Relaxed structures: R-3m RbSmO2(10-14) on P41212 MgAs4(100)

6 cells of RbSmO2(10-14) on 2 of MgAs4(100), with [1-210] along [010]; the film is strained by +2.9% and +0.8% in the plane and −1.1% along its normal. The learned potential PET-MAD placed the film on the substrate, for up to three pairs of terminations. DFT then relaxed up to 6 Å on each side of the interface, with the rest of the substrate held and the rest of the film rigid, and the same atoms of each slab alone.

The interface (144 As, 36 Mg, 84 O, 42 Rb and 42 Sm atoms), relaxed in r2SCAN+rVV10:
348
Lattice="10.801 0 0 0 15.8457 0 0 0 57.6" pbc="T T F"
As 2.732 2.511 6.941
As 8.133 2.511 6.941
Mg 4.222 0.405 7.02
Mg 9.622 0.405 7.02
As 3.221 13.855 7.429
As 8.621 13.855 7.429
As 1.204 1.001 7.979
As 6.605 1.001 7.979
As 4.999 12.583 8.509
As 10.4 12.583 8.509
Mg 3.665 3.809 9.044
Mg 9.066 3.809 9.044
As 2.402 15.122 9.333
As 7.803 15.122 9.333
As 5.34 1.953 9.819
As 10.741 1.953 9.819
As 3.64 11.221 9.995
As 9.041 11.221 9.995
As 4.871 5.984 10.11
As 10.271 5.984 10.11
As 0.599 13.863 10.333
As 5.999 13.863 10.333
As 1.708 3.222 10.779
As 7.108 3.222 10.779
As 0.035 9.971 10.776
As 5.436 9.971 10.776
As 3.026 7.196 11.156
As 8.427 7.196 11.156
Mg 4.367 15.784 11.307
Mg 9.768 15.784 11.307
Mg 1.687 11.908 11.856
Mg 7.087 11.908 11.856
As 0.295 4.761 12.036
As 5.695 4.761 12.036
As 2.847 1.95 12.476
As 8.248 1.95 12.476
As 4.453 8.678 12.563
As 9.853 8.678 12.563
As 3.256 13.863 12.838
As 8.657 13.863 12.838
As 2.162 5.942 13.07
As 7.563 5.942 13.07
As 0.946 0.746 13.306
As 6.346 0.746 13.306
As 2.577 9.904 13.484
As 7.977 9.904 13.484
As 5.04 12.63 13.892
As 10.44 12.63 13.892
Mg 3.766 3.961 14.012
Mg 9.167 3.961 14.012
Mg 1.066 7.923 14.58
Mg 6.467 7.923 14.58
As 2.34 15.1 14.7
As 7.74 15.1 14.7
As 5.277 1.98 15.108
As 10.677 1.98 15.108
As 3.646 11.138 15.286
As 9.047 11.138 15.286
As 4.862 5.942 15.523
As 10.263 5.942 15.523
As 0.538 13.865 15.77
As 5.939 13.865 15.77
As 1.754 3.215 16.007
As 7.155 3.215 16.007
As 0.124 9.903 16.184
As 5.524 9.903 16.184
As 3.061 7.177 16.592
As 8.461 7.177 16.592
Mg 4.334 0 16.712
Mg 9.735 0 16.712
Mg 1.634 11.884 17.28
Mg 7.035 11.884 17.28
As 0.361 4.708 17.401
As 5.761 4.708 17.401
As 2.824 1.981 17.808
As 8.224 1.981 17.808
As 4.455 8.669 17.986
As 9.855 8.669 17.986
As 3.238 13.865 18.223
As 8.639 13.865 18.223
As 2.162 5.942 18.47
As 7.563 5.942 18.47
As 0.946 0.746 18.707
As 6.346 0.746 18.707
As 2.577 9.904 18.885
As 7.977 9.904 18.885
As 5.04 12.63 19.292
As 10.44 12.63 19.292
Mg 3.766 3.961 19.413
Mg 9.167 3.961 19.413
Mg 1.066 7.923 19.981
Mg 6.467 7.923 19.981
As 2.34 15.1 20.101
As 7.74 15.1 20.101
As 5.277 1.98 20.509
As 10.677 1.98 20.509
As 3.646 11.138 20.686
As 9.047 11.138 20.686
As 4.862 5.942 20.923
As 10.263 5.942 20.923
As 0.538 13.865 21.17
As 5.939 13.865 21.17
As 1.754 3.215 21.407
As 7.155 3.215 21.407
As 0.124 9.903 21.585
As 5.524 9.903 21.585
As 3.061 7.177 21.993
As 8.461 7.177 21.993
Mg 4.334 0 22.113
Mg 9.735 0 22.113
Mg 1.634 11.884 22.681
Mg 7.035 11.884 22.681
As 0.361 4.708 22.801
As 5.761 4.708 22.801
As 2.824 1.981 23.209
As 8.224 1.981 23.209
As 4.455 8.669 23.387
As 9.855 8.669 23.387
As 3.238 13.865 23.623
As 8.639 13.865 23.623
As 2.162 5.942 23.871
As 7.563 5.942 23.871
As 0.946 0.746 24.108
As 6.346 0.746 24.108
As 2.577 9.904 24.285
As 7.977 9.904 24.285
As 5.04 12.63 24.693
As 10.44 12.63 24.693
Mg 3.766 3.961 24.813
Mg 9.167 3.961 24.813
Mg 1.066 7.923 25.381
Mg 6.467 7.923 25.381
As 2.34 15.1 25.501
As 7.74 15.1 25.501
As 5.277 1.98 25.909
As 10.677 1.98 25.909
As 3.646 11.138 26.087
As 9.047 11.138 26.087
As 4.849 5.935 26.38
As 10.268 5.913 26.354
As 0.578 13.841 26.567
As 5.947 13.868 26.563
As 1.738 3.254 26.823
As 7.128 3.264 26.822
As 0.157 9.929 26.913
As 5.53 9.918 26.942
As 2.991 7.121 27.428
As 8.403 7.095 27.38
Mg 4.326 15.811 27.5
Mg 9.764 15.797 27.476
Mg 1.72 11.916 28.096
Mg 7.027 11.932 28.077
As 0.35 4.691 28.273
As 5.742 4.692 28.286
As 9.826 8.654 28.608
As 8.201 2.111 28.724
As 2.808 2.152 28.747
As 4.401 8.687 28.685
As 8.706 13.859 28.991
As 3.363 13.858 29.091
As 1.213 0.563 29.173
As 6.567 0.569 29.179
As 7.637 5.854 29.339
As 2.221 5.854 29.364
As 8.031 9.935 29.516
As 2.654 9.967 29.703
As 10.531 12.57 29.993
As 5.107 12.513 30.189
Mg 6.406 8.048 30.331
Mg 0.982 8.046 30.352
As 2.391 15.143 30.904
As 7.821 15.143 30.869
As 9.267 10.891 31.343
As 3.805 10.929 31.631
As 0.469 13.935 31.815
As 6.009 13.899 31.926
As 5.674 9.583 32.325
As 10.723 9.306 32.395
Mg 7.316 11.751 32.94
Mg 1.093 11.641 32.995
Rb 9.708 6.285 34.836
O 7.867 11.609 34.769
Rb 2.586 14.459 34.836
Rb 9.649 14.533 34.847
Rb 2.503 6.284 34.929
Rb 6.101 6.311 34.882
O 0.823 11.658 34.878
O 0.704 3.84 35.245
O 4.302 3.837 35.247
O 7.905 3.837 35.239
Rb 6.042 14.401 35.202
Sm 9.718 10.089 35.298
O 4.337 11.634 35.305
Sm 2.505 2.417 35.434
Sm 6.104 2.415 35.433
Sm 9.705 2.427 35.437
Sm 6.039 10.146 35.419
O 0.703 0.789 35.523
O 7.902 0.796 35.546
O 7.945 8.64 35.548
Sm 2.595 10.165 35.469
O 4.302 0.8 35.552
O 0.733 8.64 35.574
O 4.296 8.604 35.595
O 9.716 10.082 37.564
O 2.499 2.152 37.663
O 6.107 2.16 37.666
O 9.711 2.153 37.663
O 6.13 10.028 37.676
O 2.512 10.056 37.673
Rb 7.92 12.544 37.732
Rb 0.719 12.579 37.692
Sm 0.707 0.528 37.82
Sm 4.298 0.554 37.848
Sm 7.912 0.555 37.845
Rb 7.911 4.647 37.846
Sm 7.92 8.433 37.845
Rb 0.705 4.638 37.855
Rb 4.311 4.63 37.853
Sm 0.704 8.431 37.854
Sm 4.322 8.407 37.893
Rb 4.294 12.54 37.86
O 2.508 6.944 38.046
O 6.119 6.939 38.04
O 9.717 6.949 38.045
O 2.509 14.877 38.012
O 6.111 14.882 38.022
O 9.701 14.864 38.001
O 0.71 0.308 40.238
O 4.311 0.308 40.238
O 7.911 0.308 40.238
O 0.71 8.231 40.238
O 4.311 8.231 40.238
O 7.911 8.231 40.238
Rb 2.509 2.82 40.421
Rb 6.109 2.82 40.421
Rb 9.71 2.82 40.421
Sm 2.51 6.784 40.419
Sm 6.11 6.784 40.419
Sm 9.71 6.784 40.419
Rb 2.509 10.743 40.421
Rb 6.109 10.743 40.421
Rb 9.71 10.743 40.421
Sm 2.51 14.707 40.419
Sm 6.11 14.707 40.419
Sm 9.71 14.707 40.419
O 0.709 5.337 40.603
O 4.309 5.337 40.603
O 7.91 5.337 40.603
O 0.709 13.259 40.603
O 4.309 13.259 40.603
O 7.91 13.259 40.603
O 2.51 6.527 42.823
O 6.111 6.527 42.823
O 9.711 6.527 42.823
O 2.51 14.449 42.823
O 6.111 14.449 42.823
O 9.711 14.449 42.823
Rb 0.709 1.115 43.006
Rb 4.309 1.115 43.006
Rb 7.91 1.115 43.006
Sm 0.709 5.079 43.003
Sm 4.31 5.079 43.003
Sm 7.91 5.079 43.003
Rb 0.709 9.038 43.006
Rb 4.309 9.038 43.006
Rb 7.91 9.038 43.006
Sm 0.709 13.002 43.003
Sm 4.31 13.002 43.003
Sm 7.91 13.002 43.003
O 2.509 3.632 43.187
O 6.11 3.632 43.187
O 9.71 3.632 43.187
O 2.509 11.555 43.187
O 6.11 11.555 43.187
O 9.71 11.555 43.187
O 0.71 4.822 45.408
O 4.311 4.822 45.408
O 7.911 4.822 45.408
O 0.71 12.745 45.408
O 4.311 12.745 45.408
O 7.911 12.745 45.408
Sm 2.51 3.375 45.588
Sm 6.11 3.375 45.588
Sm 9.71 3.375 45.588
Rb 2.509 7.334 45.591
Rb 6.109 7.334 45.591
Rb 9.71 7.334 45.591
Sm 2.51 11.298 45.588
Sm 6.11 11.298 45.588
Sm 9.71 11.298 45.588
Rb 2.509 15.256 45.591
Rb 6.109 15.256 45.591
Rb 9.71 15.256 45.591
O 0.709 1.927 45.772
O 4.309 1.927 45.772
O 7.91 1.927 45.772
O 0.709 9.85 45.772
O 4.309 9.85 45.772
O 7.91 9.85 45.772
O 2.51 3.231 47.885
O 6.11 3.231 47.885
O 9.71 3.231 47.885
O 2.51 11.154 47.885
O 6.11 11.154 47.885
O 9.71 11.154 47.885
Sm 0.708 1.772 48.1
Sm 4.309 1.772 48.1
Sm 7.909 1.772 48.1
Rb 0.711 5.57 48.093
Rb 4.311 5.57 48.093
Rb 7.911 5.57 48.093
Sm 0.708 9.695 48.1
Sm 4.309 9.695 48.1
Sm 7.909 9.695 48.1
Rb 0.711 13.492 48.093
Rb 4.311 13.492 48.093
Rb 7.911 13.492 48.093
O 2.509 0.23 48.257
O 6.109 0.23 48.257
O 9.71 0.23 48.257
O 2.509 8.153 48.257
O 6.109 8.153 48.257
O 9.71 8.153 48.257
O 0.71 1.568 50.337
O 4.31 1.568 50.337
O 7.911 1.568 50.337
O 0.71 9.491 50.337
O 4.31 9.491 50.337
O 7.911 9.491 50.337
Sm 2.508 7.893 50.413
Sm 6.109 7.893 50.413
Sm 9.709 7.893 50.413
Sm 2.508 15.816 50.413
Sm 6.109 15.816 50.413
Sm 9.709 15.816 50.413
O 0.709 6.544 50.641
O 4.309 6.544 50.641
O 7.909 6.544 50.641
O 0.709 14.467 50.641
O 4.309 14.467 50.641
O 7.909 14.467 50.641
Rb 2.513 3.898 50.878
Rb 6.113 3.898 50.878
Rb 9.713 3.898 50.878
Rb 2.513 11.82 50.878
Rb 6.113 11.82 50.878
Rb 9.713 11.82 50.878

The strained slab of R-3m RbSmO2(10-14) alone (84 O, 42 Rb and 42 Sm atoms), relaxed in r2SCAN+rVV10:
168
Lattice="10.801 0 0 0 15.8457 0 0 0 28.8" pbc="T T F"
Rb 1.516 2.413 6.451
Rb 5.116 2.414 6.451
Rb 8.717 2.414 6.45
Rb 1.516 10.335 6.451
Rb 5.116 10.338 6.45
Rb 8.716 10.337 6.451
O 3.316 7.824 6.64
O 6.917 7.824 6.64
O 10.517 7.824 6.64
O 3.316 15.747 6.64
O 6.917 15.747 6.64
O 10.517 15.747 6.64
Sm 1.516 6.399 6.837
Sm 5.116 6.4 6.837
Sm 8.716 6.4 6.837
Sm 1.516 14.322 6.837
Sm 5.116 14.323 6.837
Sm 8.716 14.322 6.837
O 3.316 4.779 6.918
O 6.916 4.779 6.918
O 10.516 4.779 6.918
O 3.316 12.702 6.918
O 6.916 12.702 6.918
O 10.516 12.702 6.918
O 1.516 6.153 9.063
O 5.116 6.153 9.063
O 8.717 6.153 9.063
O 1.516 14.076 9.062
O 5.116 14.076 9.063
O 8.717 14.076 9.063
Sm 3.316 4.538 9.226
Sm 6.916 4.538 9.226
Sm 10.517 4.538 9.226
Sm 3.316 12.461 9.226
Sm 6.916 12.461 9.226
Sm 10.517 12.461 9.226
Rb 3.316 0.704 9.267
Rb 6.917 0.704 9.266
Rb 10.517 0.704 9.266
Rb 3.317 8.627 9.266
Rb 6.917 8.627 9.266
Rb 10.517 8.627 9.266
O 1.516 3.037 9.412
O 5.116 3.037 9.412
O 8.716 3.037 9.412
O 1.516 10.96 9.412
O 5.116 10.96 9.412
O 8.716 10.96 9.412
O 3.316 4.337 11.633
O 6.917 4.337 11.633
O 10.517 4.337 11.633
O 3.316 12.26 11.633
O 6.917 12.26 11.633
O 10.517 12.26 11.633
Sm 1.516 2.89 11.814
Sm 5.116 2.89 11.814
Sm 8.716 2.89 11.814
Rb 1.515 6.849 11.816
Rb 5.115 6.849 11.816
Rb 8.716 6.849 11.816
Sm 1.516 10.813 11.814
Sm 5.116 10.813 11.814
Sm 8.716 10.813 11.814
Rb 1.515 14.772 11.816
Rb 5.115 14.772 11.816
Rb 8.716 14.772 11.816
O 3.315 1.443 11.998
O 6.916 1.443 11.998
O 10.516 1.443 11.998
O 3.315 9.366 11.998
O 6.916 9.366 11.998
O 10.516 9.366 11.998
O 1.516 2.633 14.218
O 5.117 2.633 14.218
O 8.717 2.633 14.218
O 1.516 10.556 14.218
O 5.117 10.556 14.218
O 8.717 10.556 14.218
Sm 3.316 1.186 14.398
Sm 6.916 1.186 14.398
Sm 10.516 1.186 14.398
Rb 3.315 5.144 14.401
Rb 6.915 5.144 14.401
Rb 10.516 5.144 14.401
Sm 3.316 9.108 14.398
Sm 6.916 9.108 14.398
Sm 10.516 9.108 14.398
Rb 3.315 13.067 14.401
Rb 6.915 13.067 14.401
Rb 10.516 13.067 14.401
O 1.515 7.661 14.583
O 5.115 7.661 14.583
O 8.716 7.661 14.583
O 1.515 15.584 14.583
O 5.115 15.584 14.583
O 8.716 15.584 14.583
O 3.316 0.928 16.803
O 6.917 0.928 16.803
O 10.517 0.928 16.803
O 3.316 8.851 16.803
O 6.917 8.851 16.803
O 10.517 8.851 16.803
Rb 1.515 3.44 16.986
Rb 5.115 3.44 16.986
Rb 8.716 3.44 16.986
Sm 1.516 7.404 16.983
Sm 5.116 7.404 16.983
Sm 8.716 7.404 16.983
Rb 1.515 11.363 16.986
Rb 5.115 11.363 16.986
Rb 8.716 11.363 16.986
Sm 1.516 15.327 16.983
Sm 5.116 15.327 16.983
Sm 8.716 15.327 16.983
O 3.315 5.957 17.167
O 6.916 5.957 17.167
O 10.516 5.957 17.167
O 3.315 13.879 17.167
O 6.916 13.879 17.167
O 10.516 13.879 17.167
O 1.516 7.26 19.28
O 5.116 7.26 19.28
O 8.716 7.26 19.28
O 1.516 15.183 19.28
O 5.116 15.183 19.28
O 8.716 15.183 19.28
Rb 3.317 1.676 19.488
Rb 6.917 1.676 19.488
Rb 10.518 1.676 19.488
Sm 3.315 5.801 19.495
Sm 6.915 5.801 19.495
Sm 10.515 5.801 19.495
Rb 3.317 9.599 19.488
Rb 6.917 9.599 19.488
Rb 10.518 9.599 19.488
Sm 3.315 13.724 19.495
Sm 6.915 13.724 19.495
Sm 10.515 13.724 19.495
O 1.515 4.259 19.652
O 5.115 4.259 19.652
O 8.716 4.259 19.652
O 1.515 12.182 19.652
O 5.115 12.182 19.652
O 8.716 12.182 19.652
O 3.316 5.597 21.732
O 6.917 5.597 21.732
O 10.517 5.597 21.732
O 3.316 13.52 21.732
O 6.917 13.52 21.732
O 10.517 13.52 21.732
Sm 1.514 4 21.808
Sm 5.115 4 21.808
Sm 8.715 4 21.808
Sm 1.514 11.922 21.808
Sm 5.115 11.922 21.808
Sm 8.715 11.922 21.808
O 3.315 2.65 22.036
O 6.915 2.65 22.036
O 10.516 2.65 22.036
O 3.315 10.573 22.036
O 6.915 10.573 22.036
O 10.516 10.573 22.036
Rb 1.519 0.004 22.273
Rb 5.119 0.004 22.273
Rb 8.719 0.004 22.273
Rb 1.519 7.927 22.273
Rb 5.119 7.927 22.273
Rb 8.719 7.927 22.273

The interface (144 As, 36 Mg, 84 O, 42 Rb and 42 Sm atoms), relaxed in r2SCAN+rVV10:
348
Lattice="10.801 0 0 0 15.8457 0 0 0 56" pbc="T T F"
As 3.163 13.802 6.638
As 8.564 13.802 6.638
Mg 1.707 11.593 6.842
Mg 7.108 11.593 6.842
As 2.862 9.39 7.358
As 8.262 9.39 7.358
As 4.816 12.487 7.841
As 10.216 12.487 7.841
As 0.354 0.22 7.881
As 5.755 0.22 7.881
As 2.418 14.98 8.644
As 7.819 14.98 8.644
Mg 1.173 8.073 8.902
Mg 6.573 8.073 8.902
As 5.264 2.165 9.009
As 10.665 2.165 9.009
As 3.48 10.894 9.183
As 8.881 10.894 9.183
As 4.889 5.956 9.322
As 10.289 5.956 9.322
As 0.485 13.808 9.622
As 5.886 13.808 9.622
As 1.848 3.292 9.865
As 7.248 3.292 9.865
As 0.074 10.016 10.26
As 5.475 10.016 10.26
As 3.167 7.163 10.531
As 8.568 7.163 10.531
Mg 4.325 0.043 10.614
Mg 9.725 0.043 10.614
As 0.377 4.742 11.226
As 5.778 4.742 11.226
Mg 1.678 11.896 11.25
Mg 7.079 11.896 11.25
As 2.805 1.98 11.667
As 8.206 1.98 11.667
As 4.465 8.673 11.976
As 9.866 8.673 11.976
As 3.265 13.885 12.12
As 8.665 13.885 12.12
As 2.162 5.942 12.363
As 7.563 5.942 12.363
As 0.946 0.746 12.6
As 6.346 0.746 12.6
As 2.577 9.904 12.778
As 7.977 9.904 12.778
As 5.04 12.63 13.186
As 10.44 12.63 13.186
Mg 3.766 3.961 13.306
Mg 9.167 3.961 13.306
Mg 1.066 7.923 13.874
Mg 6.467 7.923 13.874
As 2.34 15.1 13.994
As 7.74 15.1 13.994
As 5.277 1.98 14.402
As 10.677 1.98 14.402
As 3.646 11.138 14.579
As 9.047 11.138 14.579
As 4.862 5.942 14.816
As 10.263 5.942 14.816
As 0.538 13.865 15.064
As 5.939 13.865 15.064
As 1.754 3.215 15.3
As 7.155 3.215 15.3
As 0.124 9.903 15.478
As 5.524 9.903 15.478
As 3.061 7.177 15.886
As 8.461 7.177 15.886
Mg 4.334 0 16.006
Mg 9.735 0 16.006
Mg 1.634 11.884 16.574
Mg 7.035 11.884 16.574
As 0.361 4.708 16.694
As 5.761 4.708 16.694
As 2.824 1.981 17.102
As 8.224 1.981 17.102
As 4.455 8.669 17.28
As 9.855 8.669 17.28
As 3.238 13.865 17.517
As 8.639 13.865 17.517
As 2.162 5.942 17.764
As 7.563 5.942 17.764
As 0.946 0.746 18.001
As 6.346 0.746 18.001
As 2.577 9.904 18.178
As 7.977 9.904 18.178
As 5.04 12.63 18.586
As 10.44 12.63 18.586
Mg 3.766 3.961 18.706
Mg 9.167 3.961 18.706
Mg 1.066 7.923 19.274
Mg 6.467 7.923 19.274
As 2.34 15.1 19.395
As 7.74 15.1 19.395
As 5.277 1.98 19.802
As 10.677 1.98 19.802
As 3.646 11.138 19.98
As 9.047 11.138 19.98
As 4.862 5.942 20.217
As 10.263 5.942 20.217
As 0.538 13.865 20.464
As 5.939 13.865 20.464
As 1.754 3.215 20.701
As 7.155 3.215 20.701
As 0.124 9.903 20.879
As 5.524 9.903 20.879
As 3.061 7.177 21.286
As 8.461 7.177 21.286
Mg 4.334 0 21.407
Mg 9.735 0 21.407
Mg 1.634 11.884 21.975
Mg 7.035 11.884 21.975
As 0.361 4.708 22.095
As 5.761 4.708 22.095
As 2.824 1.981 22.503
As 8.224 1.981 22.503
As 4.455 8.669 22.68
As 9.855 8.669 22.68
As 3.238 13.865 22.917
As 8.639 13.865 22.917
As 2.162 5.942 23.164
As 7.563 5.942 23.164
As 0.946 0.746 23.401
As 6.346 0.746 23.401
As 2.577 9.904 23.579
As 7.977 9.904 23.579
As 5.04 12.63 23.987
As 10.44 12.63 23.987
Mg 3.766 3.961 24.107
Mg 9.167 3.961 24.107
Mg 1.066 7.923 24.675
Mg 6.467 7.923 24.675
As 2.34 15.1 24.795
As 7.74 15.1 24.795
As 5.277 1.98 25.203
As 10.677 1.98 25.203
As 3.646 11.138 25.38
As 9.047 11.138 25.38
As 10.292 5.937 25.673
As 4.842 5.986 25.741
As 5.997 13.838 25.871
As 0.539 13.851 25.857
As 1.776 3.176 26.058
As 7.167 3.191 26.068
As 0.06 9.857 26.291
As 5.427 9.853 26.384
Mg 4.447 0.008 26.741
Mg 9.727 15.827 26.703
As 8.469 7.112 26.805
As 3.042 7.168 26.926
Mg 1.724 11.812 27.165
Mg 6.991 11.768 27.383
As 0.495 4.708 27.499
As 5.864 4.701 27.526
As 2.766 1.809 27.759
As 8.181 1.852 27.802
As 3.287 13.908 28.026
As 9.877 8.62 28.159
As 4.345 8.767 28.321
As 8.683 13.833 28.571
As 7.608 5.902 28.733
As 0.772 0.824 28.8
As 2.189 5.87 28.792
As 6.27 0.892 28.954
As 2.321 10.007 29.029
Mg 9.327 3.788 29.098
As 7.872 9.706 29.086
As 10.663 12.42 29.149
Mg 3.882 3.721 29.173
As 4.941 12.714 29.32
As 2.352 15.062 29.903
As 8.614 11.639 30.186
As 7.662 15.219 30.361
As 0.205 2.346 30.613
As 3.268 11.492 30.698
As 5.485 2.296 30.754
As 1.293 13.119 31.013
As 5.801 13.927 31.212
Mg 4.087 0.201 31.745
Mg 10.038 0.246 31.697
O 10.401 15.538 33.448
Rb 8.519 2.721 33.498
O 3.36 15.663 33.501
Rb 1.497 10.167 33.551
Rb 8.691 10.207 33.628
Rb 5.12 10.267 33.557
Rb 1.571 2.631 33.7
Rb 5.126 2.59 33.979
O 3.273 7.812 34.001
O 6.885 7.828 34.011
O 10.486 7.822 34.008
O 6.88 15.586 34.006
Sm 1.48 14.106 34.06
Sm 8.59 14.092 34.126
Sm 1.478 6.395 34.165
Sm 5.08 6.409 34.169
Sm 8.681 6.418 34.18
Sm 5.13 14.142 34.191
O 3.291 4.782 34.297
O 6.883 4.801 34.303
O 10.469 4.773 34.266
O 6.872 12.58 34.329
O 10.502 12.632 34.284
O 3.249 12.671 34.291
O 1.47 14.095 36.301
Rb 10.441 0.722 36.41
O 1.472 6.131 36.399
O 5.079 6.147 36.411
O 8.689 6.138 36.413
O 5.064 14.026 36.429
O 8.691 14.034 36.351
Rb 3.279 0.694 36.501
Rb 6.91 0.678 36.564
Sm 10.475 4.512 36.558
Sm 3.277 4.551 36.592
Sm 6.889 4.55 36.594
Rb 3.283 8.631 36.58
Rb 6.873 8.62 36.594
Rb 10.493 8.617 36.598
Sm 3.272 12.406 36.584
Sm 6.877 12.391 36.62
Sm 10.483 12.41 36.57
O 1.486 2.998 36.742
O 5.076 3.026 36.769
O 8.675 3.013 36.751
O 1.478 10.941 36.783
O 5.068 10.935 36.781
O 8.687 10.934 36.78
O 3.28 4.291 38.975
O 6.88 4.291 38.975
O 10.481 4.291 38.975
O 3.28 12.214 38.975
O 6.88 12.214 38.975
O 10.481 12.214 38.975
Sm 1.479 2.844 39.155
Sm 5.08 2.844 39.155
Sm 8.68 2.844 39.155
Rb 1.479 6.802 39.158
Rb 5.079 6.802 39.158
Rb 8.679 6.802 39.158
Sm 1.479 10.767 39.155
Sm 5.08 10.767 39.155
Sm 8.68 10.767 39.155
Rb 1.479 14.725 39.158
Rb 5.079 14.725 39.158
Rb 8.679 14.725 39.158
O 3.279 1.396 39.339
O 6.879 1.396 39.339
O 10.48 1.396 39.339
O 3.279 9.319 39.339
O 6.879 9.319 39.339
O 10.48 9.319 39.339
O 1.48 2.586 41.56
O 5.08 2.586 41.56
O 8.681 2.586 41.56
O 1.48 10.509 41.56
O 5.08 10.509 41.56
O 8.681 10.509 41.56
Sm 3.279 1.139 41.74
Sm 6.88 1.139 41.74
Sm 10.48 1.139 41.74
Rb 3.279 5.098 41.743
Rb 6.879 5.098 41.743
Rb 10.479 5.098 41.743
Sm 3.279 9.062 41.74
Sm 6.88 9.062 41.74
Sm 10.48 9.062 41.74
Rb 3.279 13.021 41.743
Rb 6.879 13.021 41.743
Rb 10.479 13.021 41.743
O 1.479 7.615 41.924
O 5.079 7.615 41.924
O 8.68 7.615 41.924
O 1.479 15.538 41.924
O 5.079 15.538 41.924
O 8.68 15.538 41.924
O 3.28 0.882 44.145
O 6.88 0.882 44.145
O 10.481 0.882 44.145
O 3.28 8.805 44.145
O 6.88 8.805 44.145
O 10.481 8.805 44.145
Rb 1.479 3.393 44.328
Rb 5.079 3.393 44.328
Rb 8.679 3.393 44.328
Sm 1.479 7.358 44.325
Sm 5.08 7.358 44.325
Sm 8.68 7.358 44.325
Rb 1.479 11.316 44.328
Rb 5.079 11.316 44.328
Rb 8.679 11.316 44.328
Sm 1.479 15.28 44.325
Sm 5.08 15.28 44.325
Sm 8.68 15.28 44.325
O 3.279 5.91 44.509
O 6.879 5.91 44.509
O 10.48 5.91 44.509
O 3.279 13.833 44.509
O 6.879 13.833 44.509
O 10.48 13.833 44.509
O 1.479 7.214 46.622
O 5.079 7.214 46.622
O 8.68 7.214 46.622
O 1.479 15.137 46.622
O 5.079 15.137 46.622
O 8.68 15.137 46.622
Rb 3.28 1.629 46.829
Rb 6.881 1.629 46.829
Rb 10.481 1.629 46.829
Sm 3.278 5.755 46.837
Sm 6.878 5.755 46.837
Sm 10.479 5.755 46.837
Rb 3.28 9.552 46.829
Rb 6.881 9.552 46.829
Rb 10.481 9.552 46.829
Sm 3.278 13.678 46.837
Sm 6.878 13.678 46.837
Sm 10.479 13.678 46.837
O 1.479 4.213 46.994
O 5.079 4.213 46.994
O 8.679 4.213 46.994
O 1.479 12.135 46.994
O 5.079 12.135 46.994
O 8.679 12.135 46.994
Sm 1.478 3.953 49.15
Sm 5.078 3.953 49.15
Sm 8.678 3.953 49.15
O 3.28 5.551 49.074
O 6.88 5.551 49.074
O 10.48 5.551 49.074
Sm 1.478 11.876 49.15
Sm 5.078 11.876 49.15
Sm 8.678 11.876 49.15
O 3.28 13.473 49.074
O 6.88 13.473 49.074
O 10.48 13.473 49.074
O 3.279 2.604 49.378
O 6.879 2.604 49.378
O 10.479 2.604 49.378
O 3.279 10.527 49.378
O 6.879 10.527 49.378
O 10.479 10.527 49.378
Rb 1.482 7.88 49.615
Rb 5.083 7.88 49.615
Rb 8.683 7.88 49.615
Rb 1.482 15.803 49.615
Rb 5.083 15.803 49.615
Rb 8.683 15.803 49.615
